Relaxed structures from a DFT study of one Rh atom on free-standing monolayer 1T-PtS2 with two S vacancies, one in each face and as close as they can be

They can include metastable forms and reference structures, such as a clean host or a free molecule. Learned potentials proposed many of the starting structures, and made any amorphous part.

A slab (Pt16RhS30, net moment 3 μB), relaxed in r2SCAN+rVV10:
47
Lattice="14.0943 0 0 -7.0471 12.206 0 0 0 16" pbc="T T F"
S 11.421 2.527 6.645
S 4.469 2.582 6.627
S -0.888 5.583 6.619
S -2.658 8.649 6.619
S 7.897 8.63 6.645
S 0.891 8.654 6.618
S 0.853 2.464 6.657
S 7.935 2.542 6.683
S 2.645 5.591 6.657
S 6.167 5.604 6.683
S 9.686 5.594 6.668
S 4.446 8.7 6.679
S -4.489 11.716 6.656
S -0.885 11.704 6.657
S 2.709 11.71 6.68
Pt 2.639 1.526 7.858
Pt 6.162 1.524 7.92
Pt 9.707 1.522 7.938
Pt 13.201 1.484 7.923
Pt 0.868 4.549 7.868
Pt 4.399 4.578 7.92
Pt 7.929 4.58 7.922
Pt 11.455 4.565 7.892
Pt -0.882 7.631 7.857
Pt 2.656 7.646 7.882
Pt 6.17 7.648 7.938
Pt 9.679 7.641 7.892
Pt -2.676 10.686 7.868
Pt 0.9 10.686 7.882
Pt 7.884 10.693 7.923
Pt 4.456 10.712 7.974
S 4.364 0.502 9.134
S -0.874 3.531 9.1
S 2.615 3.532 9.134
S -2.63 6.621 9.127
S 0.872 6.61 9.11
S -4.428 9.687 9.099
S -0.888 9.659 9.11
S 2.631 9.659 9.131
S 7.932 0.494 9.165
S 11.495 0.505 9.186
S 6.163 3.56 9.167
S 9.699 3.565 9.169
S 4.392 6.626 9.165
S 7.935 6.621 9.169
S 6.184 9.706 9.186
Rh 0.876 0.507 9.382

A slab (Pt16RhS30, net moment 3 μB), relaxed in r2SCAN+rVV10:
47
Lattice="14.0943 0 0 -7.0471 12.206 0 0 0 16" pbc="T T F"
S -4.101 12.041 6.448
S 7.779 8.191 6.525
Pt -5.524 10.292 6.54
S -2.644 8.63 6.717
S 0.777 2.471 6.928
S 4.477 2.638 6.908
S 9.68 5.513 6.919
S -0.913 5.577 6.889
S 0.889 8.667 6.878
S -0.785 11.756 6.864
S 7.959 2.541 6.975
S 11.465 2.512 7.034
S 6.108 5.532 6.961
S 2.627 5.583 6.953
S 4.396 8.72 6.955
S 2.719 11.726 7.011
Pt -2.636 10.762 7.909
Pt 2.569 1.522 8.035
Pt 9.623 7.603 7.978
Pt 0.831 4.547 8.147
Pt -0.91 7.648 8.075
Pt 6.143 7.639 8.142
Pt 6.155 1.54 8.176
Pt 4.361 4.579 8.247
Pt 7.911 4.565 8.202
Pt 11.436 4.586 8.197
Pt 2.623 7.649 8.164
Pt 0.89 10.697 8.158
Pt 9.726 1.525 8.274
Pt 13.233 1.465 8.292
Pt 4.437 10.701 8.316
Rh 7.46 11.423 8.644
S -4.737 9.946 8.668
S 4.327 0.485 9.283
S -2.701 6.714 9.329
S -0.991 9.69 9.288
S 7.909 0.503 9.447
S 2.547 3.467 9.407
S -0.885 3.556 9.418
S 0.824 6.628 9.378
S 7.93 6.65 9.354
S 2.59 9.641 9.433
S 6.221 9.732 9.369
S 6.145 3.555 9.466
S 9.683 3.588 9.485
S 4.374 6.663 9.462
S 11.5 0.494 9.552
